Relaxed structures from a DFT study of gaseous SiH(OEt)2; name: diethoxohydridosilicon

They can include metastable forms and fragments. An ion may have rearranged or come apart. Learned potentials proposed many of the starting structures.

The neutral form of SiH(OEt)2 (4 C, 11 H, 2 O and 1 Si atoms, doublet), relaxed in ωB97X-D3(BJ):
18
pbc="F F F"
Si 1.506 -0.139 0.35
H 2.62 0.682 -0.232
C -1.023 2.769 1.335
C 0.225 1.931 1.543
O 0.195 0.813 0.659
H -1.024 3.634 2.017
H -1.07 3.14 0.3
H -1.925 2.169 1.529
H 0.281 1.574 2.587
H 1.13 2.537 1.353
C -0.18 -2.83 -2.059
C -0.116 -1.989 -0.799
O 1.079 -1.208 -0.815
H 0.69 -3.503 -2.12
H -0.182 -2.187 -2.952
H -1.096 -3.441 -2.065
H -0.122 -2.634 0.099
H -0.989 -1.318 -0.731

The cation of SiH(OEt)2 (4 C, 11 H, 2 O and 1 Si atoms, charge +1, singlet), relaxed in ωB97X-D3(BJ):
18
pbc="F F F"
Si 0.799 -1.247 1.287
H 1.498 -2.294 2.019
C -1.692 0.889 0.55
C -1.92 -0.312 1.437
O -0.696 -1.072 1.663
H -0.965 1.586 0.996
H -2.642 1.433 0.434
H -1.357 0.592 -0.456
H -2.271 -0.033 2.439
H -2.631 -1.028 1.001
C 1.269 -0.092 -2.117
C 1.689 0.529 -0.805
O 1.663 -0.475 0.256
H 1.339 0.667 -2.91
H 1.929 -0.93 -2.387
H 0.228 -0.451 -2.083
H 2.727 0.884 -0.827
H 1.034 1.355 -0.497

The anion of SiH(OEt)2 (4 C, 11 H, 2 O and 1 Si atoms, charge -1, singlet), relaxed in ωB97X-D3(BJ):
18
pbc="F F F"
Si 1.629 0.418 -1.266
H 2.83 0.468 -0.273
C -0.589 2.1 1.695
C 0.438 1.152 1.085
O 0.528 1.358 -0.296
H -0.666 1.958 2.789
H -0.311 3.149 1.497
H -1.583 1.926 1.25
H 0.154 0.103 1.309
H 1.428 1.308 1.565
C -1.192 -1.644 -0.869
C 0.185 -1.864 -1.498
O 1.2 -1.214 -0.792
H -1.433 -0.57 -0.864
H -1.199 -2 0.175
H -1.979 -2.185 -1.428
H 0.156 -1.512 -2.554
H 0.404 -2.952 -1.527
